Relaxed structures from a DFT study of an O vacancy holding one H in amorphous In-Ga oxide (In:Ga = 1:5)

They can include metastable forms and reference structures, such as a clean host or a free molecule. Learned potentials proposed many of the starting structures, and made any amorphous part.

A periodic cell (Ga60HIn12O107, charge +1), relaxed in r2SCAN:
180
Lattice="12.9408 0 0 0 12.9408 0 0 0 12.9408" pbc="T T T"
In 12.197 8.183 0.145
O 9.618 12.326 0.081
Ga 6.206 5.384 0.228
O 2.922 2.21 0.338
O 6.019 8.692 0.318
Ga 10.049 1.2 0.399
O 5.778 1.959 0.433
Ga 5.089 10.475 0.367
O 8.287 1.746 0.48
Ga 7.834 8.371 0.508
O 8.61 9.992 0.681
O 7.57 4.277 0.823
In 2.785 0.227 0.894
O 6.586 11.608 0.941
O 1.118 8.452 0.964
O 0.194 3.3 1.056
O 12.92 6.093 1.061
Ga 5.667 0.239 1.233
O 11.681 0.573 1.218
Ga 9.396 4.223 1.341
O 10.501 2.778 1.369
O 11.838 10.838 1.414
Ga 1.968 3.338 1.455
O 2.811 4.994 1.524
Ga 1.863 6.723 1.461
O 10.651 8.209 1.478
O 1.397 11.85 1.489
Ga 7.05 2.586 1.785
O 8.059 7.094 1.796
In 2.22 9.978 1.839
O 5.595 5.963 1.908
Ga 12.104 2.186 2.169
O 10.405 5.49 2.182
In 10.016 10.107 2.201
O 4.431 10.555 2.225
Ga 12.708 12.354 2.287
O 4.231 0.253 2.477
O 6.891 0.866 2.63
Ga 4.349 4.782 2.611
O 0.633 1.13 2.81
Ga 9.726 7.195 2.835
O 3.14 8.082 2.803
O 5.35 3.216 2.924
Ga 12.199 5.853 2.854
O 8.392 3.234 3.022
Ga 6.802 6.802 3.15
O 2.156 3.163 3.298
O 1.185 6.486 3.3
Ga 4.572 9.076 3.338
O 9.646 11.834 3.398
Ga 7.94 12.634 3.568
O 9.224 8.891 3.744
O 1.26 9.764 3.728
O 6.177 8.411 3.779
Ga 4.856 11.862 3.759
O 11.331 7.14 3.926
O 11.27 2.194 3.969
O 12.74 4.494 4.049
O 6.701 11.347 3.99
O 12.383 11.864 4.086
Ga 1.712 4.796 4.226
O 3.548 5.216 4.187
O 8.555 6.256 4.223
Ga 1.775 8.05 4.245
Ga 1.628 1.617 4.311
Ga 9.484 2.28 4.259
Ga 4.827 2.094 4.365
In 7.443 4.26 4.623
O 6.122 5.791 4.629
O 4.128 10.307 4.7
O 8.561 0.842 4.941
In 7.601 9.651 4.855
Ga 1.001 11.212 4.868
O 2.016 12.797 4.939
O 4.847 0.326 5.011
Ga 10.749 11.517 4.979
Ga 12.137 3.226 5.266
Ga 11.686 8.188 5.361
O 3.24 2.193 5.46
O 6.174 2.82 5.467
O 9.183 3.601 5.516
In 4.464 6.246 5.684
O 0.454 7.68 5.715
O 2.957 7.672 5.683
O 0.747 2.398 5.787
O 11.548 9.979 5.799
Ga 8.875 6.843 5.925
O 9.03 10.885 5.928
O 1.774 4.953 6.147
Ga 3.309 0.363 6.213
O 1.761 10.48 6.346
O 7.583 8.068 6.359
O 10.697 12.831 6.4
Ga 3.744 10.041 6.489
Ga 8.759 12.636 6.54
Ga 1.598 6.699 6.744
O 10.391 7.713 6.7
O 6.925 12.888 6.686
Ga 6.779 1.791 6.819
O 11.383 3.461 6.909
Ga 2.079 3.172 7.006
O 5.765 9.945 6.963
O 3.959 11.837 7.171
O 9.055 5.623 7.335
Ga 9.54 3.77 7.371
Ga 5.742 11.759 7.523
In 10.317 9.745 7.601
O 4.406 6.457 7.714
O 8.075 2.708 7.832
O 2.623 1.157 7.899
O 3.73 3.549 7.889
Ga 6.963 8.879 7.905
O 3.143 9.118 8.014
Ga 1.482 9.963 8.048
O 5.763 1.829 8.344
Ga 10.874 12.844 8.262
O 8.344 9.981 8.413
Ga 10.112 6.635 8.524
O 8.998 12.828 8.467
Ga 12.102 3.06 8.625
O 0.971 3.442 8.575
O 1.592 6.838 8.572
O 12.866 9.164 8.574
H 11.685 6.146 8.669
Ga 4.493 4.913 8.777
O 11.126 11.168 8.917
O 11.876 1.204 9.006
Ga 4.078 1.924 9.041
Ga 3.348 7.494 9.007
O 10.43 3.748 9.161
O 6.316 4.701 9.181
O 6.265 11.759 9.241
O 1.385 11.383 9.264
Ga 2.172 0.063 9.445
Ga 6.938 2.916 9.395
O 6.546 7.818 9.373
O 10.368 8.332 9.404
Ga 8.07 11.553 9.465
In 12.826 7.422 9.719
O 3.945 0.194 9.966
O 8.993 5.983 9.961
Ga 7.145 6.14 9.99
O 3.787 5.913 10.123
In 12.644 10.565 10.276
Ga 1.494 3.132 10.412
O 3.368 2.937 10.481
O 1.239 1.195 10.596
O 3.609 8.482 10.552
O 8.196 2.865 10.761
O 12.496 3.183 10.818
Ga 12.305 1.138 10.889
O 5.776 2.263 10.854
Ga 9.988 3.2 10.868
Ga 9.669 9.199 10.922
Ga 5.325 12.258 10.89
O 8.579 10.656 10.988
In 5.568 8.453 11.205
O 0.719 8.741 11.21
O 7.131 12.835 11.44
O 11.757 6.644 11.458
O 5.59 10.515 11.469
O 12.331 12.28 11.486
O 10.607 1.609 11.584
O 1.582 4.598 11.633
Ga 9.901 6.269 11.555
O 6.55 6.466 11.716
Ga 3.22 5.435 11.813
O 11.223 9.806 11.799
Ga 7.224 1.692 11.921
O 8.992 7.815 11.993
Ga 2.416 8.617 12.007
Ga 4.421 2.671 12.107
O 10.184 4.576 12.265
O 4.678 4.487 12.532
In 12.529 4.639 12.466
Ga 7.978 11.512 12.627
O 4.442 12.565 12.717
O 2.829 6.951 12.754
Ga 11.244 11.532 12.757
O 3.245 9.949 12.939

A periodic cell (Ga60HIn12O107, charge +1), relaxed in HSE06:
180
Lattice="12.9408 0 0 0 12.9408 0 0 0 12.9408" pbc="T T T"
O 3.244 9.921 0.004
In 12.206 8.18 0.136
O 9.623 12.332 0.062
Ga 6.204 5.379 0.226
O 6.04 8.698 0.283
Ga 10.052 1.204 0.39
O 5.779 1.949 0.444
O 2.926 2.187 0.361
Ga 5.087 10.466 0.358
O 8.294 1.756 0.473
Ga 7.846 8.374 0.499
O 8.63 9.991 0.67
O 7.57 4.275 0.823
In 2.813 0.205 0.906
O 6.588 11.586 0.923
O 1.106 8.437 0.988
O 0.195 3.288 1.064
O 12.911 6.071 1.061
Ga 5.686 0.221 1.226
O 11.67 0.574 1.23
Ga 9.39 4.222 1.346
O 10.495 2.781 1.367
O 11.835 10.851 1.401
Ga 1.966 3.321 1.464
O 2.804 4.978 1.54
Ga 1.84 6.701 1.452
O 10.67 8.206 1.471
O 1.417 11.851 1.512
Ga 7.056 2.573 1.784
O 8.056 7.109 1.797
In 2.221 9.962 1.835
O 5.605 5.947 1.914
Ga 12.092 2.184 2.174
O 10.394 5.49 2.185
In 10.032 10.099 2.183
O 4.431 10.544 2.221
Ga 12.711 12.354 2.287
O 4.256 0.225 2.465
O 6.924 0.845 2.602
Ga 4.349 4.777 2.614
O 0.601 1.127 2.836
Ga 9.726 7.197 2.827
O 3.152 8.086 2.818
O 5.343 3.21 2.944
Ga 12.19 5.851 2.855
O 8.375 3.24 3.033
Ga 6.802 6.811 3.152
O 2.138 3.15 3.307
O 1.19 6.479 3.296
Ga 4.573 9.088 3.35
O 9.649 11.805 3.396
Ga 7.956 12.626 3.563
O 9.232 8.896 3.718
O 1.294 9.767 3.734
O 6.185 8.423 3.767
Ga 4.868 11.869 3.763
O 11.327 7.141 3.921
O 11.25 2.229 3.971
O 6.709 11.352 3.996
O 12.739 4.506 4.056
O 12.392 11.834 4.082
Ga 1.71 4.792 4.223
O 3.552 5.186 4.196
O 8.543 6.267 4.226
Ga 1.782 8.043 4.237
Ga 1.603 1.618 4.325
Ga 9.47 2.297 4.271
Ga 4.815 2.123 4.402
In 7.423 4.266 4.62
O 6.119 5.805 4.64
O 4.145 10.318 4.713
In 7.624 9.652 4.821
O 8.577 0.832 4.926
Ga 1.02 11.212 4.864
O 4.83 0.346 5.001
Ga 10.753 11.508 4.974
O 2.009 12.81 4.951
Ga 12.132 3.24 5.267
Ga 11.68 8.178 5.363
O 3.226 2.203 5.482
O 6.172 2.834 5.491
O 9.143 3.603 5.529
In 4.45 6.231 5.681
O 2.943 7.638 5.677
O 0.448 7.682 5.706
O 0.734 2.405 5.794
O 11.517 9.964 5.799
Ga 8.863 6.849 5.928
O 9.015 10.889 5.918
O 1.765 4.95 6.144
Ga 3.303 0.374 6.218
O 7.588 8.096 6.346
O 1.769 10.499 6.356
O 10.695 12.819 6.386
Ga 3.756 10.071 6.505
Ga 8.755 12.635 6.526
Ga 1.584 6.695 6.732
O 10.383 7.712 6.698
O 6.926 12.917 6.696
Ga 6.777 1.815 6.849
O 11.367 3.469 6.903
Ga 2.074 3.18 7.008
O 5.748 9.96 7.002
O 3.974 11.86 7.17
O 9.057 5.637 7.339
Ga 9.529 3.785 7.378
Ga 5.752 11.777 7.532
In 10.298 9.748 7.59
O 4.41 6.448 7.705
O 2.629 1.151 7.912
O 8.072 2.725 7.853
O 3.713 3.55 7.91
Ga 6.96 8.887 7.897
O 3.141 9.112 8.003
Ga 1.49 9.966 8.051
Ga 10.881 12.835 8.241
O 5.758 1.86 8.365
O 8.338 9.988 8.399
O 9.01 12.813 8.449
Ga 10.115 6.653 8.523
Ga 12.093 3.056 8.612
O 0.959 3.433 8.574
O 1.587 6.842 8.558
O 12.889 9.162 8.598
H 11.691 6.164 8.682
Ga 4.5 4.913 8.773
O 11.146 11.162 8.884
O 11.857 1.206 8.996
Ga 3.345 7.483 8.992
Ga 4.069 1.927 9.052
O 10.435 3.753 9.161
O 6.317 4.715 9.191
O 6.282 11.791 9.244
O 1.395 11.378 9.274
Ga 6.935 2.936 9.415
O 6.558 7.824 9.371
O 10.347 8.351 9.39
Ga 2.18 0.057 9.451
Ga 8.079 11.549 9.452
In 12.847 7.425 9.726
O 3.949 0.194 9.976
O 9 5.996 9.961
Ga 7.154 6.15 9.995
O 3.762 5.894 10.108
In 12.644 10.568 10.265
Ga 1.487 3.121 10.407
O 3.36 2.917 10.5
O 3.62 8.451 10.547
O 1.229 1.189 10.58
O 8.206 2.858 10.762
O 12.496 3.176 10.822
Ga 12.299 1.137 10.873
O 5.783 2.29 10.877
Ga 9.994 3.204 10.865
Ga 9.675 9.202 10.923
Ga 5.328 12.255 10.894
O 8.583 10.659 10.978
In 5.576 8.459 11.187
O 0.727 8.738 11.219
Ga 9.921 6.274 11.544
O 11.77 6.661 11.454
O 5.563 10.508 11.451
O 12.323 12.278 11.468
O 7.119 12.84 11.46
O 10.615 1.617 11.584
O 1.577 4.58 11.635
O 6.543 6.46 11.713
Ga 3.21 5.424 11.8
O 11.232 9.809 11.786
Ga 7.226 1.696 11.923
O 9.004 7.814 11.988
Ga 2.427 8.601 11.996
Ga 4.418 2.671 12.122
O 10.204 4.583 12.251
O 4.666 4.49 12.539
In 12.536 4.617 12.471
Ga 7.988 11.513 12.621
O 2.796 6.93 12.746
Ga 11.245 11.534 12.744
O 4.445 12.546 12.721

A periodic cell (Ga60HIn12O107, net moment 1 μB), relaxed in r2SCAN:
180
Lattice="12.9408 0 0 0 12.9408 0 0 0 12.9408" pbc="T T T"
O 9.589 12.318 0.075
Ga 6.175 5.359 0.211
In 12.179 8.201 0.193
O 6.028 8.615 0.263
Ga 10.035 1.198 0.385
O 5.801 2.031 0.439
O 2.878 2.229 0.37
Ga 5.124 10.306 0.437
O 8.284 1.756 0.45
Ga 7.84 8.349 0.528
O 8.545 10.006 0.706
In 2.754 0.21 0.793
O 7.58 4.302 0.825
O 1.126 8.497 0.894
O 6.494 11.615 0.871
Ga 5.638 0.277 1.145
O 0.169 3.346 1.107
O 0.006 6.128 1.106
O 11.681 0.577 1.182
O 10.467 2.763 1.395
Ga 9.403 4.244 1.364
O 11.811 10.836 1.404
Ga 1.956 3.37 1.479
O 2.808 5.019 1.546
Ga 1.929 6.792 1.501
O 10.603 8.219 1.484
O 1.388 11.844 1.463
Ga 7.064 2.599 1.78
O 8.055 7.094 1.838
In 2.257 9.981 1.826
O 5.577 5.972 1.886
Ga 12.082 2.181 2.164
O 10.419 5.502 2.227
In 9.982 10.128 2.203
O 4.445 10.434 2.225
Ga 12.7 12.354 2.26
O 4.212 0.17 2.358
O 6.896 0.86 2.576
Ga 4.34 4.815 2.635
O 3.093 8.052 2.664
O 0.608 1.135 2.8
O 5.321 3.243 2.95
Ga 12.226 5.872 2.887
Ga 9.73 7.212 2.888
O 8.366 3.264 3.039
Ga 6.74 6.85 3.141
O 2.127 3.184 3.326
O 1.195 6.485 3.356
O 9.665 11.875 3.391
Ga 4.436 9.03 3.549
Ga 7.952 12.665 3.555
O 6.158 8.474 3.741
O 9.214 8.913 3.74
O 1.275 9.726 3.718
Ga 4.901 11.898 3.674
O 11.397 7.2 3.94
O 11.243 2.191 3.959
O 6.734 11.368 3.957
O 12.389 11.855 4.056
O 12.717 4.533 4.152
O 3.52 5.277 4.201
Ga 1.614 1.612 4.298
Ga 9.459 2.309 4.269
Ga 1.701 4.8 4.274
O 8.591 6.276 4.277
Ga 1.842 8.032 4.301
Ga 4.835 2.181 4.423
In 7.448 4.345 4.645
O 6.075 5.835 4.612
O 4.107 10.527 4.658
Ga 1.016 11.206 4.823
O 4.867 0.389 4.932
In 7.579 9.65 4.851
O 2.023 12.801 4.894
O 8.536 0.867 4.957
Ga 10.767 11.499 4.974
Ga 12.124 3.175 5.273
O 3.511 8.17 5.257
Ga 11.859 8.19 5.396
O 3.235 2.201 5.475
O 6.204 2.872 5.505
O 9.184 3.643 5.513
In 4.384 6.33 5.699
O 0.733 2.355 5.785
O 0.66 7.639 5.807
O 11.622 9.986 5.797
O 9.057 10.867 5.901
Ga 8.989 6.875 5.956
Ga 3.343 0.315 6.154
O 1.859 4.902 6.186
O 1.745 10.478 6.305
O 7.658 8.065 6.365
Ga 3.715 9.941 6.387
O 10.694 12.816 6.394
Ga 8.751 12.601 6.527
O 10.513 7.721 6.686
O 6.912 12.853 6.681
Ga 6.809 1.767 6.805
O 11.334 3.269 6.914
O 5.783 9.904 6.912
Ga 2.119 3.073 7.005
Ga 0.782 6.164 7.015
O 3.948 11.789 7.125
H 12.255 5.726 7.334
Ga 9.551 3.759 7.368
O 9.14 5.629 7.364
Ga 5.715 11.707 7.508
In 10.377 9.705 7.605
O 4.369 6.467 7.707
O 2.619 1.147 7.838
O 8.103 2.694 7.831
O 3.746 3.51 7.923
Ga 6.995 8.873 7.887
O 3.065 9.038 7.938
Ga 1.429 9.906 7.979
O 5.791 1.812 8.331
Ga 10.855 12.836 8.255
O 8.379 9.978 8.39
O 12.797 9.152 8.532
O 8.979 12.823 8.453
Ga 12.111 3.03 8.624
O 0.975 3.414 8.571
Ga 10.184 6.532 8.634
Ga 4.492 4.916 8.75
O 1.47 6.745 8.66
O 11.1 11.169 8.936
O 11.844 1.192 9.023
Ga 4.101 1.895 9.038
Ga 3.215 7.442 8.957
O 6.322 4.709 9.134
O 10.486 3.825 9.18
O 1.359 11.357 9.192
O 6.249 11.675 9.232
Ga 2.164 0.032 9.369
Ga 6.939 2.924 9.375
O 6.576 7.821 9.364
O 10.331 8.307 9.424
Ga 8.064 11.533 9.445
O 3.953 0.128 9.834
In 12.735 7.428 9.756
O 8.975 5.934 10.027
Ga 7.134 6.131 9.99
O 3.759 5.884 10.101
In 12.648 10.565 10.261
Ga 1.495 3.099 10.422
O 3.352 2.855 10.498
O 3.556 8.457 10.501
O 1.235 1.145 10.555
O 8.212 2.877 10.734
O 5.78 2.282 10.833
Ga 12.302 1.123 10.894
O 12.515 3.149 10.856
Ga 10.002 3.218 10.873
Ga 9.644 9.189 10.937
Ga 5.299 12.249 10.877
O 8.54 10.634 10.985
In 5.522 8.453 11.14
O 0.695 8.778 11.172
O 7.13 12.841 11.404
O 11.73 6.647 11.547
O 5.539 10.515 11.508
O 12.322 12.267 11.489
O 10.594 1.607 11.574
O 1.588 4.57 11.649
Ga 9.879 6.256 11.614
O 6.499 6.441 11.693
Ga 3.217 5.432 11.806
O 11.196 9.801 11.8
Ga 7.226 1.706 11.89
O 8.967 7.806 12.014
Ga 2.389 8.633 11.989
Ga 4.399 2.607 12.116
O 10.193 4.56 12.303
O 4.652 4.454 12.521
In 12.555 4.67 12.492
O 4.424 12.906 12.524
Ga 7.939 11.512 12.605
O 2.823 6.96 12.729
Ga 11.216 11.52 12.743
O 3.246 9.993 12.891

A periodic cell (Ga60HIn12O107, net moment 1 μB), relaxed in HSE06:
180
Lattice="12.9408 0 0 0 12.9408 0 0 0 12.9408" pbc="T T T"
O 9.599 12.323 0.058
Ga 6.178 5.359 0.217
In 12.189 8.185 0.181
O 6.047 8.624 0.233
Ga 10.044 1.201 0.376
O 8.294 1.761 0.437
O 2.892 2.219 0.399
Ga 5.122 10.302 0.425
O 5.804 2.019 0.451
Ga 7.851 8.354 0.512
O 8.574 10.002 0.688
In 2.784 0.206 0.822
O 7.587 4.299 0.825
O 1.116 8.486 0.908
O 6.506 11.592 0.856
Ga 5.66 0.257 1.143
O 0.178 3.34 1.115
O 0.003 6.113 1.107
O 11.674 0.584 1.196
Ga 9.412 4.253 1.337
O 10.465 2.771 1.384
O 11.811 10.856 1.395
Ga 1.961 3.365 1.497
Ga 1.924 6.786 1.505
O 10.635 8.219 1.486
O 1.41 11.855 1.486
O 2.81 5.014 1.574
Ga 7.09 2.58 1.77
O 8.056 7.111 1.831
In 2.255 9.972 1.814
O 5.597 5.955 1.903
Ga 12.074 2.187 2.167
O 10.413 5.505 2.221
In 10 10.12 2.185
O 4.441 10.424 2.213
Ga 12.704 12.358 2.262
O 4.244 0.153 2.362
O 6.932 0.837 2.55
Ga 4.344 4.819 2.657
O 3.093 8.051 2.666
O 0.584 1.138 2.826
Ga 12.221 5.874 2.887
Ga 9.732 7.212 2.875
O 5.31 3.244 2.983
O 8.351 3.255 3.048
Ga 6.76 6.85 3.149
O 2.12 3.18 3.342
O 1.194 6.488 3.357
O 9.667 11.842 3.39
Ga 4.437 9.036 3.538
Ga 7.968 12.651 3.551
O 6.154 8.466 3.747
O 9.215 8.915 3.713
O 1.304 9.735 3.716
Ga 4.91 11.901 3.689
O 11.384 7.191 3.946
O 11.226 2.224 3.959
O 6.739 11.369 3.964
O 12.718 4.54 4.147
O 12.396 11.83 4.055
O 3.52 5.283 4.222
Ga 1.595 1.615 4.315
Ga 9.447 2.318 4.28
Ga 1.7 4.804 4.277
O 8.571 6.281 4.265
Ga 1.844 8.035 4.295
Ga 4.82 2.192 4.452
In 7.417 4.323 4.633
O 6.08 5.834 4.621
O 4.12 10.524 4.658
In 7.597 9.646 4.819
Ga 1.034 11.208 4.817
O 4.849 0.397 4.937
O 8.554 0.85 4.943
O 2.016 12.81 4.906
Ga 10.769 11.49 4.97
Ga 12.121 3.19 5.271
O 3.508 8.174 5.254
Ga 11.844 8.175 5.404
O 3.22 2.202 5.495
O 6.196 2.866 5.528
O 9.141 3.64 5.523
In 4.401 6.359 5.687
O 0.718 2.357 5.795
O 0.648 7.635 5.796
O 11.587 9.965 5.797
Ga 8.965 6.87 5.948
O 9.04 10.867 5.892
Ga 3.333 0.319 6.164
O 1.829 4.891 6.188
O 7.651 8.082 6.349
O 1.745 10.481 6.307
Ga 3.72 9.946 6.389
O 10.69 12.799 6.385
Ga 8.744 12.598 6.515
O 10.487 7.72 6.691
O 6.909 12.873 6.696
Ga 6.799 1.78 6.841
O 11.32 3.294 6.903
O 5.76 9.907 6.943
Ga 2.11 3.078 7.011
Ga 0.778 6.169 7.012
O 3.952 11.794 7.121
H 12.244 5.745 7.347
Ga 9.538 3.771 7.371
O 9.137 5.639 7.358
Ga 5.714 11.712 7.513
In 10.352 9.713 7.593
O 4.359 6.459 7.691
O 2.624 1.141 7.853
O 8.096 2.706 7.85
O 3.726 3.51 7.946
Ga 6.986 8.875 7.877
O 3.066 9.036 7.937
Ga 1.442 9.916 7.985
Ga 10.858 12.826 8.24
O 5.782 1.839 8.36
O 8.367 9.978 8.378
O 8.987 12.805 8.438
Ga 12.099 3.026 8.605
O 0.961 3.403 8.574
Ga 10.181 6.57 8.606
O 12.823 9.155 8.552
Ga 4.496 4.919 8.739
O 1.466 6.748 8.655
Ga 3.214 7.436 8.947
O 11.116 11.16 8.907
O 11.827 1.194 9.012
Ga 4.089 1.899 9.054
O 6.321 4.724 9.141
O 10.487 3.817 9.177
O 1.367 11.357 9.201
O 6.257 11.701 9.232
Ga 2.169 0.03 9.379
Ga 6.936 2.945 9.395
O 6.579 7.826 9.362
O 10.325 8.327 9.413
Ga 8.064 11.527 9.432
In 12.751 7.436 9.756
O 3.953 0.134 9.854
O 8.982 5.957 10.008
Ga 7.141 6.142 9.995
O 3.745 5.87 10.086
In 12.649 10.565 10.251
Ga 1.486 3.092 10.421
O 1.223 1.143 10.541
O 3.343 2.84 10.521
O 3.565 8.428 10.501
O 8.218 2.872 10.735
Ga 12.297 1.123 10.878
O 5.784 2.311 10.859
O 12.516 3.146 10.87
Ga 10.008 3.217 10.867
Ga 9.654 9.196 10.938
Ga 5.299 12.246 10.886
O 8.547 10.64 10.973
In 5.525 8.458 11.126
O 0.701 8.777 11.177
O 7.118 12.844 11.42
O 11.748 6.651 11.538
O 5.516 10.507 11.491
O 12.314 12.266 11.47
O 10.6 1.612 11.57
O 1.588 4.56 11.648
Ga 9.901 6.261 11.584
O 6.502 6.435 11.694
Ga 3.211 5.429 11.792
O 11.208 9.802 11.792
Ga 7.227 1.706 11.889
O 8.988 7.806 12.006
Ga 2.393 8.618 11.981
Ga 4.401 2.624 12.135
O 10.202 4.571 12.287
O 4.646 4.468 12.529
In 12.57 4.656 12.496
Ga 7.953 11.513 12.598
O 4.429 12.865 12.55
O 2.797 6.943 12.725
Ga 11.221 11.52 12.73
O 3.243 9.966 12.891

A periodic cell (Ga60HIn12O107, charge -1), relaxed in r2SCAN:
180
Lattice="12.9408 0 0 0 12.9408 0 0 0 12.9408" pbc="T T T"
O 9.578 12.34 0.115
Ga 6.143 5.354 0.157
In 12.129 8.209 0.241
O 6.015 8.61 0.273
Ga 10.014 1.211 0.404
O 8.283 1.841 0.41
O 5.783 2.021 0.408
O 2.869 2.224 0.363
Ga 5.082 10.295 0.418
Ga 7.829 8.37 0.58
O 8.534 10.027 0.735
In 2.747 0.215 0.815
O 7.539 4.336 0.833
O 1.083 8.484 0.904
O 6.464 11.589 0.863
Ga 5.632 0.264 1.124
O 0.147 3.314 1.065
O 11.688 0.557 1.177
O 0.026 6.091 1.16
Ga 9.388 4.235 1.367
O 10.445 2.736 1.452
Ga 1.927 3.366 1.457
O 2.779 5.01 1.522
Ga 1.902 6.786 1.498
O 10.524 8.202 1.503
O 11.815 10.845 1.496
O 1.372 11.853 1.464
Ga 7.031 2.611 1.766
O 5.472 6.005 1.79
In 2.216 9.978 1.798
O 8.014 7.096 1.9
Ga 12.086 2.172 2.163
O 10.399 5.498 2.242
In 9.969 10.121 2.237
O 4.389 10.464 2.199
Ga 12.704 12.362 2.311
O 4.221 0.201 2.364
O 6.925 0.844 2.521
Ga 4.314 4.792 2.583
O 3.076 8.07 2.652
O 0.628 1.146 2.795
O 5.305 3.232 2.893
Ga 12.217 5.869 2.907
O 8.35 3.275 3.01
Ga 6.572 6.908 3.022
Ga 9.707 7.2 2.971
O 2.133 3.191 3.308
O 1.222 6.478 3.381
O 9.681 11.903 3.371
Ga 4.393 9.088 3.542
Ga 7.95 12.639 3.545
O 6.11 8.517 3.725
O 1.283 9.761 3.728
Ga 4.906 11.938 3.679
O 9.183 8.916 3.763
O 11.453 7.266 3.89
O 6.714 11.36 3.94
O 11.259 2.165 3.959
O 12.722 4.519 4.148
O 12.39 11.914 4.108
Ga 9.457 2.27 4.194
O 3.562 5.263 4.175
Ga 1.628 1.629 4.3
Ga 1.723 4.806 4.267
Ga 1.841 8.051 4.292
Ga 4.844 2.237 4.42
O 8.771 6.229 4.425
O 6.108 5.872 4.514
In 7.547 4.439 4.62
O 4.094 10.576 4.66
O 4.89 0.441 4.936
O 8.505 0.875 4.927
In 7.559 9.628 4.9
Ga 1.004 11.227 4.852
O 2.042 12.824 4.898
Ga 10.745 11.496 5.003
O 3.526 8.197 5.24
Ga 12.113 3.171 5.278
Ga 11.878 8.249 5.369
O 3.248 2.233 5.475
O 6.237 2.949 5.466
O 9.232 3.589 5.453
In 4.415 6.353 5.656
O 0.748 2.386 5.78
O 0.686 7.702 5.79
O 11.656 10.041 5.821
O 9.014 10.914 5.833
Ga 9.105 6.86 6.102
Ga 3.364 0.332 6.161
O 1.935 4.931 6.163
O 1.759 10.536 6.335
O 7.676 7.989 6.392
Ga 3.705 9.967 6.384
O 10.674 12.852 6.392
Ga 8.741 12.607 6.52
Ga 6.788 1.78 6.745
O 10.606 7.767 6.651
O 6.907 12.87 6.671
O 11.333 3.18 6.938
O 5.859 9.905 6.881
Ga 2.137 3.118 6.987
H 12.3 5.583 6.976
Ga 0.782 6.181 6.954
O 3.989 11.796 7.12
Ga 9.545 3.667 7.277
O 9.276 5.53 7.425
Ga 5.753 11.696 7.508
O 4.375 6.477 7.67
O 2.633 1.135 7.839
O 8.102 2.658 7.792
In 10.55 9.579 7.783
O 3.755 3.513 7.924
Ga 7.063 8.861 7.888
O 3.071 9.052 7.928
Ga 1.422 9.908 7.991
Ga 10.847 12.838 8.245
O 5.785 1.826 8.29
O 8.459 9.958 8.364
O 12.78 9.171 8.501
O 8.974 12.819 8.452
Ga 12.132 3.011 8.648
O 0.988 3.415 8.557
O 1.417 6.777 8.595
Ga 4.516 4.934 8.715
Ga 10.473 5.901 8.849
Ga 3.159 7.425 8.919
O 11.81 1.2 9.045
Ga 4.103 1.892 9.026
O 11.135 11.218 8.983
O 6.347 4.724 9.098
O 10.489 3.848 9.199
O 1.372 11.332 9.243
O 6.29 11.653 9.233
Ga 6.94 2.926 9.335
Ga 2.175 0.013 9.376
O 6.598 7.829 9.362
Ga 8.113 11.48 9.416
O 10.471 8.447 9.645
In 12.525 7.37 9.678
O 3.973 0.121 9.829
Ga 7.176 6.145 9.966
O 3.708 5.855 10.055
O 8.987 5.872 10.121
In 12.631 10.525 10.315
Ga 1.488 3.093 10.414
O 1.228 1.143 10.535
O 3.338 2.83 10.49
O 3.539 8.418 10.476
O 8.222 2.834 10.679
O 5.774 2.315 10.803
O 12.505 3.154 10.825
Ga 12.3 1.109 10.902
Ga 9.987 3.224 10.917
Ga 5.305 12.228 10.873
O 8.529 10.663 11.015
In 5.506 8.429 11.13
O 0.644 8.716 11.121
Ga 9.676 9.246 11.059
O 7.085 12.855 11.449
O 5.498 10.489 11.491
O 12.341 12.275 11.529
O 10.607 1.622 11.606
O 6.45 6.433 11.644
O 1.576 4.544 11.658
Ga 9.849 6.29 11.706
O 11.682 6.646 11.723
Ga 3.188 5.435 11.775
Ga 7.206 1.721 11.868
Ga 2.338 8.607 11.934
O 11.211 9.866 11.955
Ga 4.38 2.604 12.096
O 8.904 7.828 12.055
O 10.154 4.54 12.348
O 4.619 4.449 12.492
In 12.544 4.704 12.493
O 4.398 12.87 12.531
Ga 7.933 11.528 12.625
O 2.779 6.95 12.711
Ga 11.255 11.591 12.842
O 3.202 9.952 12.862
